Relaxed point defects in Hf7SiO16 (P1)

Each is one defect in a periodic cell, named by the atoms that it adds and removes. Nearby atoms may have rearranged, and its site needn't be the most stable one. Unless it was free, the lattice is the bulk crystal's, which may come from another functional.

B in place of one O atom (BHf28O63Si4, charge -3), loosely relaxed in r2SCAN:
96
Lattice="-6.8453 7.3323 0.0054 -0.9916 -0.922 -10.0242 -7.7716 -7.3639 0.0145" pbc="T T T"
Hf -1.128 -0.967 -10.017
Hf -8.336 -0.946 -10.01
O -12.281 -2.296 -9.279
O -8.886 -6.022 -9.151
O -6.786 -4.208 -9.203
O -6.331 3.036 -9.209
O -4.972 -1.927 -9.092
O -2.888 -0.58 -9.085
O -8.355 1.233 -9.112
O -10.109 -0.656 -9.026
O -8.838 -2.806 -8.766
O -4.937 0.782 -8.798
O -10.169 3.012 -8.77
O -8.284 4.653 -8.699
O -10.998 -4.462 -8.548
O -14.329 -0.831 -8.532
O -7.175 -0.839 -8.347
O -12.012 1.363 -8.263
Hf -7.123 -6.15 -7.939
Hf -10.637 -2.365 -7.874
Hf -3.354 -2.303 -7.818
Hf -10.111 0.985 -7.76
Hf -6.731 1.136 -7.787
Hf -6.703 -2.699 -7.72
Hf -2.853 1.075 -7.704
Hf -6.267 4.624 -7.748
O -7.38 -4.456 -6.78
O -6.877 2.903 -6.759
O -4.976 -3.078 -6.718
O -10.667 -0.725 -6.661
O -8.963 -6.507 -6.637
O -12.35 -2.949 -6.63
O -3.418 -0.649 -6.609
O -8.466 0.857 -6.534
O -13.363 0.208 -6.181
O -10.066 -3.401 -6.118
O -6.016 0.212 -6.106
O -9.61 3.926 -6.112
O -7.278 5.315 -6.114
O -7.666 -2.042 -6.049
O -10.999 1.766 -5.909
O -3.806 1.927 -5.894
Si -11.068 3.319 -5.302
Si -11.617 -3.769 -5.204
Hf -8.242 -7.625 -5.115
Hf -8.36 -3.878 -5.135
Hf -11.722 -0.094 -5.07
Hf -7.912 3.466 -5.098
Hf -7.819 -0.296 -5.005
Hf -4.401 0.024 -4.934
O -5.658 -3.816 -4.403
O -11.472 -2.014 -4.313
O -5.335 3.535 -4.249
O -8.152 -5.616 -4.079
O -7.5 1.75 -4.116
O -4.155 -1.77 -3.989
O -2.182 -0.196 -3.975
O -10.325 -4.156 -3.858
O -9.537 -0.229 -3.949
O -9.905 3.127 -3.895
O -8.13 -2.471 -3.65
O -13.586 -0.53 -3.736
O -6.259 -0.438 -3.644
O -7.728 4.821 -3.633
O -11.6 1.112 -3.515
O -4.26 1.211 -3.306
Hf -5.981 -2.392 -2.937
Hf -10.004 -2.132 -2.858
Hf -2.209 1.437 -2.775
Hf -5.737 5.015 -2.752
Hf -2.676 -2.051 -2.593
Hf -6.135 1.535 -2.596
Hf -6.358 -5.97 -2.385
Hf -9.849 1.504 -2.447
O -6.807 -4.047 -1.946
O -11.772 -2.802 -1.822
O -4.466 -2.615 -1.651
O -6.298 3.287 -1.657
O -8.303 -6.304 -1.603
O -10.214 -0.616 -1.555
O -7.939 1.013 -1.636
O -2.947 -0.412 -1.414
O -9.098 3.571 -1.334
O -7.357 5.635 -1.26
O -9.445 -3.264 -1.159
O -7.059 -1.621 -1.198
O -12.943 -0.579 -1.217
O -3.155 1.891 -0.977
O -5.383 0.598 -0.789
B -11.497 1.657 -0.803
Si -11.436 -0.189 -0.506
Hf -7.669 -3.357 -0.253
Si -3.778 0.426 -0.135
Hf -3.505 3.651 -0.106
Hf -7.464 3.963 -0.059
Hf -3.991 -3.772 -0.023

B in place of one O atom (BHf28O63Si4, charge -1), loosely relaxed in r2SCAN:
96
Lattice="-6.8453 7.3323 0.0054 -0.9916 -0.922 -10.0242 -7.7716 -7.3639 0.0145" pbc="T T T"
O -8.835 -6.099 -9.222
O -6.782 -4.185 -9.225
O -12.094 -2.319 -9.168
O -2.928 -0.598 -9.222
O -6.266 3.042 -9.167
O -4.997 -1.941 -9.089
O -10.22 -0.604 -9.126
O -8.347 1.297 -9.088
O -4.914 0.789 -8.807
O -10.213 3.02 -8.804
O -8.831 -2.728 -8.726
O -8.289 4.671 -8.723
O -10.856 -4.512 -8.605
O -14.294 -0.874 -8.51
O -7.188 -0.807 -8.318
O -11.95 1.368 -8.226
Hf -7.07 -6.197 -7.981
Hf -3.352 -2.361 -7.883
Hf -6.676 -2.707 -7.753
Hf -2.831 0.995 -7.77
Hf -6.702 1.173 -7.816
Hf -6.237 4.621 -7.755
Hf -10.59 -2.422 -7.706
Hf -10.089 1.141 -7.684
O -7.384 -4.463 -6.82
O -8.947 -6.57 -6.695
O -3.419 -0.703 -6.687
O -6.85 2.896 -6.739
O -5.022 -3.054 -6.633
O -12.322 -3.037 -6.59
O -10.611 -0.694 -6.642
O -8.457 0.948 -6.478
O -13.34 0.187 -6.157
O -7.703 -2.061 -6.072
O -6.051 0.211 -6.104
O -9.624 3.913 -6.121
O -7.249 5.263 -6.101
O -10.076 -3.48 -6.049
O -3.792 1.824 -5.93
O -11.021 1.819 -5.819
Hf -8.27 -7.682 -5.165
Si -11.636 -3.945 -5.202
Hf -8.326 -3.878 -5.174
Si -4.299 -3.906 -5.238
Hf -7.819 -0.331 -5.07
Hf -7.936 3.447 -5.137
Hf -11.706 -0.058 -5.023
Hf -4.417 -0.086 -5.014
O -5.857 -4.015 -4.298
O -5.36 3.364 -4.268
O -8.246 -5.648 -4.159
O -11.6 -1.984 -4.211
O -4.316 -2.003 -4.196
O -2.277 -0.305 -4.071
O -9.555 -0.255 -3.979
O -7.714 1.753 -3.974
O -9.966 3.176 -3.86
O -10.454 -4.184 -3.809
O -13.64 -0.487 -3.708
O -6.333 -0.474 -3.651
O -8.2 -2.51 -3.637
O -7.735 4.796 -3.619
O -4.318 1.065 -3.368
O -11.579 1.043 -3.33
Hf -6.121 -2.41 -2.892
Hf -5.67 4.945 -2.908
Hf -6.632 -5.769 -2.797
Hf -10.068 -2.107 -2.807
Hf -2.321 1.353 -2.825
Hf -2.787 -2.117 -2.726
Hf -9.62 1.439 -2.712
Hf -6.123 1.522 -2.608
O -6.862 -4.052 -1.817
O -8.431 -6.326 -1.743
O -4.526 -2.689 -1.719
O -11.823 -2.559 -1.698
O -6.217 3.263 -1.683
O -7.9 1.074 -1.574
O -9.995 -0.531 -1.484
O -2.964 -0.484 -1.482
O -9.026 3.78 -1.338
O -9.48 -3.245 -1.178
O -7.089 -1.627 -1.168
O -6.764 5.696 -1.204
O -12.924 0.668 -1.079
O -3.225 1.89 -1.038
O -5.37 0.557 -0.795
B -11.822 1.396 -0.474
Hf -7.815 -7.316 -0.06
Hf -7.767 -3.344 -0.135
Si -3.716 0.395 -0.141
Hf -10.898 3.448 -0.109
Hf -3.479 3.66 -0.114
Hf -7.399 4.021 -0.113
Si -10.608 -0.017 -0.038
Hf -7.261 -0.012 0.003

B in place of one O atom (BHf28O63Si4, charge +1), loosely relaxed in r2SCAN:
96
Lattice="-6.8453 7.3323 0.0054 -0.9916 -0.922 -10.0242 -7.7716 -7.3639 0.0145" pbc="T T T"
Hf -8.282 -0.922 -9.967
B -11.421 0.356 -9.721
O -12.274 -2.395 -9.342
O -8.818 -6.098 -9.164
O -6.754 -4.29 -9.178
O -2.946 -0.602 -9.213
O -6.28 2.994 -9.164
O -4.966 -2.036 -9.136
O -10.202 -0.425 -9.102
O -8.327 1.31 -9.052
O -4.893 0.777 -8.789
O -10.827 -4.475 -8.663
O -8.869 -2.674 -8.731
O -10.255 3.008 -8.66
O -8.301 4.673 -8.719
O -12.044 1.121 -8.599
O -14.261 -0.843 -8.515
O -7.138 -0.824 -8.309
Hf -7.19 -6.162 -7.843
Hf -10.699 -2.327 -7.834
Hf -3.348 -2.324 -7.824
Hf -2.861 1.032 -7.766
Hf -6.681 1.159 -7.804
Hf -6.291 4.603 -7.764
Hf -6.691 -2.715 -7.727
Hf -10.055 1.149 -7.597
O -7.396 -4.456 -6.765
O -8.964 -6.548 -6.65
O -12.356 -3.013 -6.68
O -10.733 -0.652 -6.677
O -3.401 -0.673 -6.667
O -6.902 2.887 -6.742
O -5.026 -3.016 -6.621
O -8.458 0.873 -6.48
O -10.115 -3.39 -6.14
O -7.703 -2.08 -6.057
O -13.367 0.234 -6.126
O -6.038 0.213 -6.074
O -9.618 3.921 -6.087
O -7.267 5.279 -6.109
O -3.81 1.859 -5.991
O -11.085 1.864 -5.882
Si -11.649 -3.901 -5.288
Hf -8.421 -3.859 -5.155
Si -4.298 -3.853 -5.198
Hf -8.28 -7.699 -5.123
Hf -7.922 3.448 -5.101
Hf -7.763 -0.372 -5.043
Hf -4.399 -0.068 -4.991
Hf -11.726 -0.033 -4.99
O -5.372 3.413 -4.353
O -5.828 -4 -4.267
O -11.606 -1.974 -4.25
O -4.277 -2.024 -4.222
O -8.206 -5.622 -4.091
O -9.562 -0.251 -4.045
O -2.272 -0.264 -4.046
O -7.704 1.712 -3.964
O -10.411 -4.179 -3.904
O -9.909 3.145 -3.836
O -13.614 -0.483 -3.71
O -8.175 -2.508 -3.622
O -6.274 -0.501 -3.619
O -7.724 4.849 -3.629
O -4.296 1.131 -3.378
O -11.569 1.121 -3.294
Hf -6.1 -2.451 -2.866
Hf -10.077 -2.144 -2.861
Hf -5.669 4.926 -2.94
Hf -2.297 1.389 -2.798
Hf -6.627 -5.828 -2.726
Hf -2.756 -2.062 -2.744
Hf -9.559 1.37 -2.75
Hf -6.101 1.461 -2.564
O -8.38 -6.32 -1.676
O -6.73 -4.128 -1.702
O -4.477 -2.69 -1.72
O -11.827 -2.627 -1.743
O -10.26 -0.516 -1.653
O -6.234 3.243 -1.717
O -7.914 1.021 -1.572
O -2.949 -0.446 -1.499
O -9.464 -3.275 -1.233
O -8.987 3.994 -1.231
O -6.741 5.672 -1.192
O -7.094 -1.648 -1.138
O -12.818 0.277 -1.081
O -3.214 1.889 -1.027
O -5.365 0.548 -0.775
Si -11.364 -0.177 -0.453
Hf -7.797 -3.325 -0.117
Si -3.692 0.391 -0.138
Hf -3.489 3.661 -0.117
Hf -7.314 4.007 -0.106
Hf -3.87 -3.655 -0.04
Hf -0.057 0.001 -0.036

B in place of one O atom (BHf28O63Si4, charge +3), loosely relaxed in r2SCAN:
96
Lattice="-6.8453 7.3323 0.0054 -0.9916 -0.922 -10.0242 -7.7716 -7.3639 0.0145" pbc="T T T"
Hf -8.106 -0.996 -9.968
Si -12.718 -0.787 -9.907
O -8.845 -6.099 -9.174
O -6.687 -4.382 -9.152
O -2.986 -0.572 -9.227
O -10.019 -0.409 -9.195
O -6.238 3.075 -9.155
O -12.251 -2.219 -9.123
O -5.02 -1.96 -9.12
O -12.366 0.665 -9.085
O -8.303 1.418 -8.967
O -4.911 0.813 -8.787
O -8.78 -2.727 -8.729
O -14.213 -0.923 -8.701
O -8.385 4.641 -8.747
O -10.87 -4.449 -8.633
O -10.527 2.866 -8.62
O -7.138 -0.8 -8.255
Hf -7.227 -6.146 -7.866
Hf -3.406 -2.351 -7.863
Hf -10.625 -2.418 -7.796
Hf -2.888 1.039 -7.764
Hf -6.659 1.17 -7.755
Hf -6.673 -2.738 -7.74
Hf -6.256 4.576 -7.712
Hf -10.009 1.083 -7.632
O -7.37 -4.475 -6.76
O -8.957 -6.606 -6.707
O -10.691 -0.684 -6.725
O -3.425 -0.692 -6.693
O -6.846 2.884 -6.693
O -12.336 -3.029 -6.615
O -5.052 -2.998 -6.596
O -8.499 0.928 -6.394
O -13.377 0.122 -6.225
O -9.667 3.842 -6.171
O -10.085 -3.436 -6.091
O -7.699 -2.072 -6.056
O -7.342 5.262 -6.143
O -6.076 0.222 -6.011
O -11.176 1.786 -5.971
O -3.778 1.856 -5.948
Si -4.354 -3.957 -5.308
Si -11.645 -3.894 -5.242
Hf -8.306 -7.72 -5.143
Hf -8.358 -3.855 -5.139
Hf -11.773 -0.099 -5.053
Hf -7.987 3.444 -5.136
Hf -7.794 -0.392 -4.994
Hf -4.386 -0.071 -5.014
O -5.837 -3.997 -4.317
O -11.617 -2.03 -4.29
O -5.352 3.345 -4.271
O -8.215 -5.649 -4.135
O -4.308 -1.903 -4.098
O -2.266 -0.266 -4.048
O -9.58 -0.322 -3.861
O -7.76 1.756 -3.879
O -9.993 3.171 -3.947
O -10.373 -4.117 -3.806
O -13.613 -0.499 -3.75
O -8.146 -2.501 -3.605
O -7.74 4.822 -3.642
O -6.35 -0.448 -3.543
O -11.597 1.088 -3.373
O -4.288 1.134 -3.383
Hf -6.047 -2.434 -2.891
Hf -10.083 -2.185 -2.881
Hf -9.656 1.496 -2.857
Hf -5.667 4.933 -2.943
Hf -6.639 -5.833 -2.759
Hf -2.301 1.389 -2.811
Hf -2.753 -2.021 -2.702
Hf -6.055 1.504 -2.641
O -8.403 -6.299 -1.715
O -6.714 -4.129 -1.748
O -4.442 -2.789 -1.724
O -11.791 -2.459 -1.72
O -6.173 3.247 -1.69
O -2.953 -0.408 -1.48
O -8.164 0.972 -1.411
O -9.441 -3.112 -1.172
O -8.954 4.01 -1.199
O -6.723 5.701 -1.234
O -6.962 -1.677 -1.122
O -10.381 0.036 -1.058
O -12.874 0.48 -1.012
O -3.197 1.957 -1.029
O -5.356 0.619 -0.802
B -9.452 0.998 -0.522
Hf -10.716 3.418 -0.151
Hf -11.25 -3.642 -0.119
Hf -7.722 -3.35 -0.146
Hf -0.157 -0.002 -0.097
Si -3.681 0.44 -0.11
Hf -7.254 4.017 -0.131

B in place of one O atom (BHf28O63Si4, charge -2, atomic moments summing to 0.7 μB), loosely relaxed in r2SCAN:
96
Lattice="-6.8453 7.3323 0.0054 -0.9916 -0.922 -10.0242 -7.7716 -7.3639 0.0145" pbc="T T T"
Hf -8.326 -0.955 -9.986
Hf -1.122 -0.981 -10.013
O -12.279 -2.329 -9.296
O -6.771 -4.218 -9.201
O -6.333 3.02 -9.198
O -8.867 -6.029 -9.137
O -4.971 -1.945 -9.099
O -2.889 -0.582 -9.091
O -8.367 1.233 -9.103
O -10.105 -0.672 -9.014
O -4.931 0.778 -8.785
O -10.199 3.008 -8.783
O -8.823 -2.809 -8.749
O -8.291 4.643 -8.702
O -10.977 -4.464 -8.552
O -14.313 -0.841 -8.548
O -12.026 1.273 -8.373
O -7.162 -0.836 -8.332
Hf -7.128 -6.152 -7.919
Hf -10.635 -2.367 -7.861
Hf -3.354 -2.304 -7.819
Hf -10.122 0.976 -7.763
Hf -6.735 1.143 -7.788
Hf -6.7 -2.706 -7.73
Hf -2.848 1.074 -7.7
Hf -6.267 4.612 -7.749
O -7.356 -4.461 -6.769
O -4.982 -3.066 -6.704
O -6.875 2.899 -6.743
O -8.962 -6.489 -6.609
O -12.351 -2.955 -6.633
O -10.685 -0.72 -6.645
O -3.416 -0.648 -6.61
O -8.478 0.862 -6.527
O -13.362 0.201 -6.173
O -10.065 -3.398 -6.113
O -7.671 -2.052 -6.056
O -6.031 0.235 -6.086
O -9.616 3.911 -6.127
O -7.297 5.312 -6.137
O -11.048 1.772 -5.917
O -3.806 1.927 -5.899
Si -4.246 -4 -5.319
Si -11.62 -3.774 -5.209
Hf -8.248 -7.658 -5.126
Hf -8.353 -3.873 -5.138
Hf -7.925 3.465 -5.102
Hf -7.816 -0.314 -5.022
Hf -11.719 -0.076 -5.039
Hf -4.4 0.037 -4.941
O -5.674 -3.824 -4.389
O -11.475 -2.007 -4.304
O -5.336 3.528 -4.249
O -8.091 -5.588 -4.022
O -4.163 -1.763 -4
O -9.536 -0.195 -3.958
O -2.175 -0.172 -3.975
O -7.594 1.773 -4.028
O -10.315 -4.163 -3.864
O -9.917 3.132 -3.918
O -8.135 -2.445 -3.662
O -13.59 -0.517 -3.749
O -7.731 4.85 -3.657
O -6.269 -0.419 -3.64
O -11.588 1.097 -3.407
O -4.258 1.214 -3.302
Hf -5.993 -2.378 -2.936
Hf -10.006 -2.139 -2.853
Hf -2.226 1.448 -2.76
Hf -5.732 5.019 -2.752
Hf -2.675 -2.026 -2.613
Hf -6.121 1.531 -2.579
Hf -6.473 -5.939 -2.479
Hf -9.705 1.511 -2.549
O -6.816 -4.031 -1.94
O -11.77 -2.797 -1.812
O -4.462 -2.613 -1.669
O -6.292 3.289 -1.658
O -8.318 -6.304 -1.584
O -10.203 -0.606 -1.574
O -7.924 1.007 -1.605
O -2.943 -0.411 -1.415
O -9.078 3.588 -1.366
O -12.933 -0.55 -1.269
O -7.323 5.634 -1.26
O -9.442 -3.274 -1.167
O -7.054 -1.623 -1.185
O -3.161 1.89 -0.969
O -5.378 0.6 -0.781
B -11.477 1.626 -0.751
Si -11.433 -0.246 -0.522
Hf -7.677 -3.354 -0.236
Hf -3.981 -3.748 -0.065
Si -3.77 0.425 -0.125
Hf -3.503 3.651 -0.095
Hf -7.464 3.959 -0.067

B in place of one O atom (BHf28O63Si4, atomic moments summing to 0.6 μB), loosely relaxed in r2SCAN:
96
Lattice="-6.8453 7.3323 0.0054 -0.9916 -0.922 -10.0242 -7.7716 -7.3639 0.0145" pbc="T T T"
O -8.803 -6.097 -9.175
O -6.77 -4.236 -9.227
O -12.074 -2.352 -9.192
O -2.916 -0.596 -9.216
O -6.267 3.031 -9.158
O -4.993 -1.967 -9.115
O -10.207 -0.625 -9.141
O -8.367 1.298 -9.099
O -4.917 0.778 -8.803
O -8.819 -2.742 -8.712
O -10.25 2.999 -8.747
O -8.295 4.677 -8.71
O -10.836 -4.526 -8.611
O -14.244 -0.867 -8.511
O -7.175 -0.816 -8.338
O -12.023 1.25 -8.35
Hf -7.127 -6.196 -7.862
Hf -3.36 -2.354 -7.872
Hf -6.693 -2.711 -7.763
Hf -2.844 0.985 -7.755
Hf -6.722 1.167 -7.823
Hf -10.59 -2.437 -7.7
Hf -10.136 1.125 -7.681
Hf -6.252 4.613 -7.747
O -7.396 -4.465 -6.797
O -8.964 -6.6 -6.657
O -10.681 -0.704 -6.659
O -3.44 -0.706 -6.682
O -6.901 2.887 -6.74
O -12.337 -3.064 -6.598
O -5.043 -3.048 -6.636
O -8.487 0.881 -6.523
O -7.721 -2.074 -6.086
O -13.369 0.207 -6.105
O -6.062 0.213 -6.109
O -9.635 3.934 -6.102
O -7.246 5.266 -6.097
O -10.094 -3.487 -6.043
O -11.051 1.836 -5.851
O -3.806 1.812 -5.93
Si -11.66 -3.965 -5.207
Hf -8.352 -3.877 -5.159
Si -4.311 -3.878 -5.232
Hf -8.292 -7.712 -5.107
Hf -7.812 -0.347 -5.091
Hf -7.946 3.468 -5.127
Hf -11.718 -0.065 -5.006
Hf -4.435 -0.091 -5.007
O -5.872 -4.03 -4.283
O -5.38 3.353 -4.264
O -11.627 -1.985 -4.204
O -4.328 -2.037 -4.222
O -8.272 -5.649 -4.146
O -2.307 -0.306 -4.058
O -9.576 -0.269 -4.029
O -7.732 1.738 -4.001
O -9.952 3.167 -3.852
O -10.464 -4.183 -3.811
O -13.638 -0.474 -3.676
O -6.329 -0.473 -3.654
O -8.202 -2.507 -3.64
O -7.737 4.841 -3.618
O -4.321 1.072 -3.369
O -11.575 1.048 -3.319
Hf -6.132 -2.407 -2.888
Hf -5.662 4.951 -2.893
Hf -6.643 -5.743 -2.817
Hf -10.078 -2.144 -2.819
Hf -9.588 1.395 -2.785
Hf -2.326 1.356 -2.804
Hf -2.796 -2.091 -2.73
Hf -6.122 1.535 -2.622
O -6.853 -4.043 -1.806
O -8.415 -6.321 -1.731
O -4.527 -2.668 -1.722
O -11.815 -2.566 -1.691
O -6.234 3.276 -1.688
O -7.908 1.094 -1.59
O -9.934 -0.569 -1.514
O -2.965 -0.463 -1.489
O -9.025 3.879 -1.28
O -9.476 -3.277 -1.192
O -7.087 -1.631 -1.155
O -6.696 5.721 -1.172
O -12.896 0.808 -1.039
O -3.227 1.894 -1.03
O -5.374 0.571 -0.808
B -11.661 1.366 -0.617
Hf -4.01 -3.794 -0.105
Hf -7.779 -3.346 -0.126
Si -10.557 -0.091 -0.064
Si -3.722 0.401 -0.144
Hf -3.475 3.657 -0.102
Hf -7.368 4.034 -0.099
Hf -7.793 -7.292 -0.041
Hf -7.255 0 -0.011

B in place of one O atom (BHf28O63Si4, charge +2, atomic moments summing to 0.6 μB), loosely relaxed in r2SCAN:
96
Lattice="-6.8453 7.3323 0.0054 -0.9916 -0.922 -10.0242 -7.7716 -7.3639 0.0145" pbc="T T T"
Hf -4.899 -4.309 -9.972
Hf -8.263 -0.913 -9.96
B -11.455 0.263 -9.564
O -12.271 -2.385 -9.349
O -8.853 -6.107 -9.168
O -6.797 -4.305 -9.152
O -4.942 -2.247 -9.189
O -2.992 -0.638 -9.241
O -6.272 2.995 -9.161
O -10.214 -0.37 -9.081
O -8.29 1.279 -9.056
O -4.894 0.748 -8.817
O -10.841 -4.473 -8.666
O -8.888 -2.652 -8.73
O -8.29 4.682 -8.711
O -12.003 1.181 -8.635
O -10.185 2.988 -8.63
O -14.257 -0.833 -8.528
O -7.081 -0.856 -8.32
Hf -7.224 -6.167 -7.847
Hf -10.704 -2.337 -7.811
Hf -3.326 -2.349 -7.8
Hf -2.877 1.027 -7.774
Hf -6.661 1.146 -7.802
Hf -6.293 4.605 -7.77
Hf -6.717 -2.735 -7.68
Hf -10.031 1.182 -7.53
O -8.971 -6.568 -6.667
O -7.427 -4.47 -6.747
O -12.365 -3.014 -6.676
O -3.409 -0.681 -6.679
O -10.744 -0.64 -6.681
O -6.892 2.879 -6.749
O -5.025 -3.037 -6.611
O -8.428 0.86 -6.471
O -10.127 -3.396 -6.138
O -13.366 0.237 -6.143
O -6.027 0.184 -6.074
O -9.604 3.907 -6.072
O -7.262 5.274 -6.106
O -7.724 -2.089 -6.045
O -3.816 1.852 -5.998
O -11.076 1.868 -5.853
Si -11.662 -3.905 -5.285
Si -4.295 -3.841 -5.167
Hf -8.276 -7.7 -5.13
Hf -8.446 -3.865 -5.137
Hf -7.89 3.442 -5.104
Hf -7.742 -0.383 -5.03
Hf -4.391 -0.081 -4.988
Hf -11.74 -0.042 -4.987
O -11.615 -1.986 -4.255
O -5.387 3.403 -4.347
O -5.832 -4.015 -4.239
O -4.274 -2.053 -4.236
O -8.216 -5.631 -4.097
O -9.564 -0.262 -4.066
O -2.274 -0.28 -4.064
O -7.696 1.695 -3.97
O -10.413 -4.176 -3.906
O -9.901 3.149 -3.814
O -13.611 -0.479 -3.716
O -8.179 -2.501 -3.616
O -6.262 -0.507 -3.609
O -7.718 4.837 -3.621
O -4.289 1.13 -3.386
O -11.561 1.111 -3.288
Hf -6.116 -2.453 -2.856
Hf -10.084 -2.138 -2.865
Hf -5.677 4.928 -2.933
Hf -2.745 -2.082 -2.757
Hf -9.534 1.35 -2.8
Hf -2.285 1.38 -2.82
Hf -6.624 -5.812 -2.734
Hf -6.09 1.468 -2.569
O -8.375 -6.321 -1.684
O -6.744 -4.122 -1.691
O -11.831 -2.582 -1.733
O -4.486 -2.649 -1.714
O -10.237 -0.495 -1.652
O -6.221 3.241 -1.704
O -7.917 1.036 -1.563
O -2.938 -0.444 -1.525
O -9.476 -3.256 -1.237
O -9.017 3.988 -1.194
O -6.753 5.665 -1.189
O -7.094 -1.644 -1.124
O -12.815 0.282 -1.086
O -3.205 1.905 -1.053
O -5.342 0.527 -0.781
Si -11.37 -0.195 -0.484
Si -3.659 0.423 -0.191
Hf -7.828 -3.319 -0.113
Hf -3.495 3.673 -0.13
Hf -7.314 3.995 -0.088
Hf -0.07 -0.002 -0.046
